Relaxed structures: P63/mmc Mg(10-10) on Fm-3m TaC(100)

3 cells of Mg(10-10) on 5 of TaC(100), with [1-210] along [011]; the film is strained by +0.3% and +0.3% in the plane and −0.1% along its normal. The learned potential PET-MAD placed the film on the substrate, for up to three pairs of terminations. DFT then relaxed up to 6 Å on each side of the interface, with the rest of the substrate held and the rest of the film rigid, and the same atoms of each slab alone.

The interface (C30Mg30Ta30), relaxed in r2SCAN+rVV10:
90
Lattice="3.1504 0 0 0 15.7519 0 0 0 38.4" pbc="T T F"
C 0.004 0.003 6.699
C 0.004 3.153 6.699
C 0.004 6.303 6.699
C 0.004 9.454 6.699
C 0.004 12.604 6.699
Ta 1.579 1.579 6.921
Ta 1.579 4.73 6.921
Ta 1.579 7.88 6.921
Ta 1.579 11.03 6.921
Ta 1.579 14.181 6.921
C 1.576 1.576 8.979
C 1.576 4.726 8.979
C 1.576 7.876 8.979
C 1.576 11.027 8.979
C 1.576 14.177 8.979
Ta 0 0 9.058
Ta 0 3.15 9.058
Ta 0 6.301 9.058
Ta 0 9.451 9.058
Ta 0 12.601 9.058
C 0 0 11.23
Ta 1.575 1.575 11.23
C 0 3.15 11.23
Ta 1.575 4.726 11.23
C 0 6.301 11.23
Ta 1.575 7.876 11.23
C 0 9.451 11.23
Ta 1.575 11.026 11.23
C 0 12.602 11.23
Ta 1.575 14.177 11.23
C 1.575 1.573 13.434
C 1.575 4.725 13.432
C 1.575 7.877 13.432
C 1.575 11.028 13.435
C 1.575 14.177 13.436
Ta 0 0.005 13.475
Ta 3.15 3.148 13.477
Ta 3.15 6.301 13.484
Ta 0 9.454 13.477
Ta 3.15 12.597 13.475
Ta 1.575 1.558 15.661
C 0 3.145 15.675
Ta 1.575 4.734 15.66
C 0 6.301 15.692
Ta 1.575 7.867 15.661
C 0 9.456 15.676
Ta 1.575 11.042 15.661
C 0 12.605 15.684
Ta 1.575 14.177 15.668
C 0 15.748 15.684
Ta 0 0.009 17.802
Ta 0 3.113 17.768
Ta 3.15 6.3 17.8
Ta 0 9.488 17.77
Ta 3.15 12.592 17.802
C 1.575 4.723 17.918
C 1.575 7.878 17.919
C 1.575 14.176 17.929
C 1.575 1.569 17.969
C 1.575 11.033 17.97
Mg 1.573 4.436 20.079
Mg 1.573 8.161 20.08
Mg 1.571 14.179 20.136
Mg 1.58 1.437 20.3
Mg 1.579 11.164 20.305
Mg 3.147 6.296 21.566
Mg 3.147 3.46 22.65
Mg 3.147 9.117 22.654
Mg 3.146 14.151 22.768
Mg 1.571 0.985 23.666
Mg 1.571 11.579 23.675
Mg 1.572 6.28 23.954
Mg 1.571 3.656 25.575
Mg 1.571 8.907 25.575
Mg 1.571 14.157 25.575
Mg 3.146 1.031 26.481
Mg 3.146 6.281 26.481
Mg 3.146 11.532 26.481
Mg 3.144 3.657 28.335
Mg 3.144 8.908 28.335
Mg 3.144 14.158 28.335
Mg 1.568 1.03 29.18
Mg 1.568 6.28 29.18
Mg 1.568 11.531 29.18
Mg 1.567 3.654 31.111
Mg 1.567 8.904 31.111
Mg 1.567 14.155 31.111
Mg 3.142 1.028 31.864
Mg 3.142 6.279 31.864
Mg 3.142 11.529 31.864

The strained slab of P63/mmc Mg(10-10) alone (Mg30), relaxed in r2SCAN+rVV10:
30
Lattice="3.1504 0 0 0 15.7519 0 0 0 25.6" pbc="T T F"
Mg 1.563 3.666 6.968
Mg 1.564 8.916 6.969
Mg 1.57 14.161 6.972
Mg 3.142 1.037 7.711
Mg 3.139 6.29 7.712
Mg 3.141 11.535 7.72
Mg 3.141 3.65 9.65
Mg 3.139 8.906 9.651
Mg 3.145 14.156 9.651
Mg 1.566 1.025 10.489
Mg 1.568 6.277 10.486
Mg 1.566 11.532 10.492
Mg 1.567 3.654 12.343
Mg 1.567 8.905 12.343
Mg 1.567 14.155 12.343
Mg 3.142 1.028 13.249
Mg 3.142 6.279 13.249
Mg 3.142 11.53 13.249
Mg 3.14 3.655 15.103
Mg 3.14 8.905 15.103
Mg 3.14 14.156 15.103
Mg 1.564 1.028 15.948
Mg 1.564 6.278 15.948
Mg 1.564 11.529 15.948
Mg 1.563 3.652 17.879
Mg 1.563 8.902 17.879
Mg 1.563 14.153 17.879
Mg 3.138 1.026 18.633
Mg 3.138 6.277 18.633
Mg 3.138 11.527 18.633
